Relaxed surfaces of TiAl2Ni3 (P-3m1)

Miller indices refer to the conventional cell with roughly a = 4.1 Å, c = 5.0 Å. A slab's termination, or an adsorbate's site, needn't be the most stable one. Unless it was free, the lattice is the bulk crystal's, which may come from another functional.

A (01-12) slab (8 Al, 12 Ni and 4 Ti atoms), relaxed in r2SCAN:
24
Lattice="4.1043 0 0 0 8.7119 0 0 0 20.9414" pbc="T T F"
Ti 0 8.685 7.308
Al 0 2.911 7.354
Al 0 5.807 7.377
Ni 2.052 1.445 7.535
Ni 2.052 4.392 7.529
Ni 2.052 7.219 7.549
Ni 0 1.387 9.372
Ti 2.052 2.908 9.394
Ni 0 7.273 9.437
Ni 0 4.387 9.46
Al 2.052 5.831 9.503
Al 2.052 8.683 9.467
Al 0 2.87 11.438
Al 0 0.019 11.475
Ni 2.052 1.429 11.505
Ni 2.052 4.314 11.482
Ti 0 5.793 11.547
Ni 2.052 7.314 11.569
Ni 0 1.482 13.392
Ni 0 4.309 13.412
Ni 0 7.257 13.406
Ti 2.052 0.016 13.634
Al 2.052 2.895 13.565
Al 2.052 5.79 13.587

A (01-12) slab with H added as an adsorbate (16 Al, 1 H, 24 Ni and 8 Ti atoms), relaxed in r2SCAN with the first 24 atoms held:
49
Lattice="8.2086 0 0 0 8.7119 0 0 0 20.9414" pbc="T T F"
Al 0 2.911 6.104
Al 4.104 2.911 6.104
Al 0 5.807 6.127
Al 4.104 5.807 6.127
Ti 0 8.685 6.058
Ti 4.104 8.685 6.058
Ni 2.052 1.445 6.285
Ni 6.156 1.445 6.285
Ni 2.052 4.392 6.279
Ni 6.156 4.392 6.279
Ni 2.052 7.219 6.299
Ni 6.156 7.219 6.299
Ni 0 1.387 8.122
Ni 4.104 1.387 8.122
Ti 2.052 2.908 8.144
Ti 6.156 2.908 8.144
Ni 0 4.387 8.21
Ni 4.104 4.387 8.21
Ni 0 7.273 8.187
Ni 4.104 7.273 8.187
Al 2.052 8.683 8.217
Al 6.156 8.683 8.217
Al 2.052 5.831 8.253
Al 6.156 5.831 8.253
Al 0.001 0.016 10.191
Al 4.106 0.018 10.226
Al 0.001 2.862 10.211
Al 4.105 2.868 10.187
Ni 2.054 4.317 10.228
Ni 6.158 4.317 10.228
Ni 2.044 1.422 10.277
Ni 6.168 1.422 10.277
Ti 0.001 5.792 10.303
Ti 4.105 5.794 10.297
Ni 2.045 7.316 10.336
Ni 6.167 7.316 10.336
Ni 4.106 1.486 12.146
Ni 0.002 1.437 12.173
Ni 0.002 4.317 12.167
Ni 4.106 4.311 12.156
Ni 0.002 7.294 12.166
Ni 4.107 7.257 12.162
Al 2.049 2.898 12.31
Al 6.163 2.898 12.31
Al 2.049 5.787 12.337
Al 6.163 5.787 12.336
Ti 2.084 0.013 12.4
Ti 6.129 0.013 12.4
H 0.003 0.039 13.152

A (01-12) slab with N added as an adsorbate (16 Al, 1 N, 24 Ni and 8 Ti atoms), relaxed in r2SCAN with the first 24 atoms held:
49
Lattice="8.2086 0 0 0 8.7119 0 0 0 20.9414" pbc="T T F"
Al 0 2.911 6.104
Al 4.104 2.911 6.104
Al 0 5.807 6.127
Al 4.104 5.807 6.127
Ti 0 8.685 6.058
Ti 4.104 8.685 6.058
Ni 2.052 1.445 6.285
Ni 6.156 1.445 6.285
Ni 2.052 4.392 6.279
Ni 6.156 4.392 6.279
Ni 2.052 7.219 6.299
Ni 6.156 7.219 6.299
Ni 0 1.387 8.122
Ni 4.104 1.387 8.122
Ti 2.052 2.908 8.144
Ti 6.156 2.908 8.144
Ni 0 4.387 8.21
Ni 4.104 4.387 8.21
Ni 0 7.273 8.187
Ni 4.104 7.273 8.187
Al 2.052 8.683 8.217
Al 6.156 8.683 8.217
Al 2.052 5.831 8.253
Al 6.156 5.831 8.253
Al 4.104 2.848 10.185
Al 0 2.889 10.156
Ni 2.075 4.313 10.202
Ni 6.134 4.313 10.202
Al 0 0.013 10.253
Al 4.104 0.016 10.26
Ni 2.037 1.398 10.276
Ni 6.172 1.398 10.276
Ti 0 5.781 10.286
Ti 4.104 5.81 10.287
Ni 2.045 7.328 10.326
Ni 6.163 7.328 10.326
Ni 4.104 4.308 12.14
Ni 4.104 1.47 12.165
Ni 0 1.747 12.182
Ni 0 4.305 12.166
Ni 4.104 7.249 12.175
Al 2.105 2.911 12.302
Al 6.104 2.911 12.302
Al 2.099 5.744 12.333
Al 6.11 5.744 12.333
Ni 0 6.917 12.284
Ti 1.94 8.71 12.449
Ti 6.269 8.71 12.449
N 0 8.702 12.842

A (01-12) slab (16 Al, 24 Ni and 8 Ti atoms), relaxed in r2SCAN with the first 24 atoms held:
48
Lattice="8.2086 0 0 0 8.7119 0 0 0 20.9414" pbc="T T F"
Al 0 2.911 6.104
Al 4.104 2.911 6.104
Al 0 5.807 6.127
Al 4.104 5.807 6.127
Ti 0 8.685 6.058
Ti 4.104 8.685 6.058
Ni 2.052 1.445 6.285
Ni 6.156 1.445 6.285
Ni 2.052 4.392 6.279
Ni 6.156 4.392 6.279
Ni 2.052 7.219 6.299
Ni 6.156 7.219 6.299
Ni 0 1.387 8.122
Ni 4.104 1.387 8.122
Ti 2.052 2.908 8.144
Ti 6.156 2.908 8.144
Ni 0 4.387 8.21
Ni 4.104 4.387 8.21
Ni 0 7.273 8.187
Ni 4.104 7.273 8.187
Al 2.052 8.683 8.217
Al 6.156 8.683 8.217
Al 2.052 5.831 8.253
Al 6.156 5.831 8.253
Al 0 0.016 10.227
Al 4.104 0.015 10.227
Al 0 2.869 10.19
Al 4.104 2.867 10.191
Ni 2.053 4.313 10.234
Ni 6.156 4.313 10.234
Ni 2.051 1.426 10.254
Ni 6.157 1.426 10.254
Ti 0 5.795 10.3
Ti 4.104 5.793 10.299
Ni 2.052 7.314 10.32
Ni 6.156 7.314 10.32
Ni 0 1.479 12.146
Ni 4.104 1.474 12.146
Ni 0 4.31 12.162
Ni 4.104 4.309 12.161
Ni 0 7.254 12.161
Ni 4.104 7.255 12.16
Al 2.052 2.893 12.314
Al 6.157 2.893 12.314
Al 2.052 5.789 12.34
Al 6.156 5.789 12.34
Ti 2.05 0.013 12.388
Ti 6.158 0.013 12.388

A (01-12) slab (16 Al, 24 Ni and 8 Ti atoms), relaxed in HSE06+D4 with the first 24 atoms held:
48
Lattice="8.2086 0 0 0 8.7119 0 0 0 20.9414" pbc="T T F"
Al 0 2.911 6.104
Al 4.104 2.911 6.104
Al 0 5.807 6.127
Al 4.104 5.807 6.127
Ti 0 8.685 6.058
Ti 4.104 8.685 6.058
Ni 2.052 1.445 6.285
Ni 6.156 1.445 6.285
Ni 2.052 4.392 6.279
Ni 6.156 4.392 6.279
Ni 2.052 7.219 6.299
Ni 6.156 7.219 6.299
Ni 0 1.387 8.122
Ni 4.104 1.387 8.122
Ti 2.052 2.908 8.144
Ti 6.156 2.908 8.144
Ni 0 4.387 8.21
Ni 4.104 4.387 8.21
Ni 0 7.273 8.187
Ni 4.104 7.273 8.187
Al 2.052 8.683 8.217
Al 6.156 8.683 8.217
Al 2.052 5.831 8.253
Al 6.156 5.831 8.253
Al 0 0.017 10.19
Al 4.104 0.017 10.19
Ni 2.052 1.431 10.204
Ni 6.156 1.431 10.204
Al 0 2.874 10.165
Al 4.104 2.874 10.165
Ni 2.052 4.315 10.183
Ni 6.156 4.315 10.183
Ti 0 5.791 10.278
Ti 4.104 5.791 10.278
Ni 2.052 7.314 10.277
Ni 6.156 7.314 10.277
Ni 0 1.464 12.087
Ni 4.104 1.464 12.087
Ni 0 4.319 12.13
Ni 4.104 4.319 12.13
Ni 0 7.277 12.103
Ni 4.104 7.277 12.103
Al 2.052 2.9 12.234
Al 6.156 2.9 12.234
Ti 2.052 0.019 12.324
Ti 6.156 0.019 12.324
Al 2.052 5.802 12.269
Al 6.156 5.802 12.269

A (01-12) slab with H added as an adsorbate (16 Al, 1 H, 24 Ni and 8 Ti atoms), relaxed in HSE06+D4 with the first 24 atoms held:
49
Lattice="8.2086 0 0 0 8.7119 0 0 0 20.9414" pbc="T T F"
Al 0 2.911 6.104
Al 4.104 2.911 6.104
Al 0 5.807 6.127
Al 4.104 5.807 6.127
Ti 0 8.685 6.058
Ti 4.104 8.685 6.058
Ni 2.052 1.445 6.285
Ni 6.156 1.445 6.285
Ni 2.052 4.392 6.279
Ni 6.156 4.392 6.279
Ni 2.052 7.219 6.299
Ni 6.156 7.219 6.299
Ni 0 1.387 8.122
Ni 4.104 1.387 8.122
Ti 2.052 2.908 8.144
Ti 6.156 2.908 8.144
Ni 0 4.387 8.21
Ni 4.104 4.387 8.21
Ni 0 7.273 8.187
Ni 4.104 7.273 8.187
Al 2.052 8.683 8.217
Al 6.156 8.683 8.217
Al 2.052 5.831 8.253
Al 6.156 5.831 8.253
Al 0 0.017 10.149
Al 4.104 0.018 10.187
Ni 2.032 1.425 10.229
Ni 6.176 1.425 10.229
Al 0 2.87 10.187
Al 4.104 2.874 10.165
Ni 2.053 4.323 10.178
Ni 6.156 4.323 10.178
Ti 0 5.787 10.281
Ti 4.104 5.792 10.278
Ni 2.034 7.311 10.291
Ni 6.174 7.311 10.291
Ni 0 1.428 12.114
Ni 4.104 1.462 12.089
Ni 0 4.326 12.141
Ni 4.104 4.325 12.127
Ni 0 7.308 12.107
Ni 4.104 7.279 12.11
Al 2.051 2.902 12.23
Al 6.158 2.902 12.23
Ti 2.073 0.017 12.323
Ti 6.136 0.017 12.323
Al 2.047 5.799 12.268
Al 6.162 5.799 12.268
H 0 0.036 13.102

A (01-12) slab with N added as an adsorbate (16 Al, 1 N, 24 Ni and 8 Ti atoms), relaxed in HSE06+D4 with the first 24 atoms held:
49
Lattice="8.2086 0 0 0 8.7119 0 0 0 20.9414" pbc="T T F"
Al 0 2.911 6.104
Al 4.104 2.911 6.104
Al 0 5.807 6.127
Al 4.104 5.807 6.127
Ti 0 8.685 6.058
Ti 4.104 8.685 6.058
Ni 2.052 1.445 6.285
Ni 6.156 1.445 6.285
Ni 2.052 4.392 6.279
Ni 6.156 4.392 6.279
Ni 2.052 7.219 6.299
Ni 6.156 7.219 6.299
Ni 0 1.387 8.122
Ni 4.104 1.387 8.122
Ti 2.052 2.908 8.144
Ti 6.156 2.908 8.144
Ni 0 4.387 8.21
Ni 4.104 4.387 8.21
Ni 0 7.273 8.187
Ni 4.104 7.273 8.187
Al 2.052 8.683 8.217
Al 6.156 8.683 8.217
Al 2.052 5.831 8.253
Al 6.156 5.831 8.253
Al 0 2.903 10.126
Al 4.104 2.863 10.145
Al 0 0.018 10.228
Al 4.104 0.022 10.23
Ni 2.034 1.399 10.225
Ni 6.174 1.399 10.225
Ni 2.079 4.324 10.153
Ni 6.13 4.324 10.153
Ti 0 5.778 10.265
Ti 4.104 5.817 10.263
Ni 2.043 7.334 10.284
Ni 6.165 7.334 10.284
Ni 4.104 1.492 12.099
Ni 0 1.787 12.129
Ni 0 4.322 12.141
Ni 4.104 4.32 12.107
Ni 4.104 7.266 12.121
Al 2.109 2.924 12.229
Al 6.1 2.924 12.229
Ni 0 6.915 12.233
Al 2.102 5.764 12.263
Al 6.106 5.764 12.263
Ti 1.924 0.013 12.38
Ti 6.285 0.013 12.38
N 0 0.003 12.697
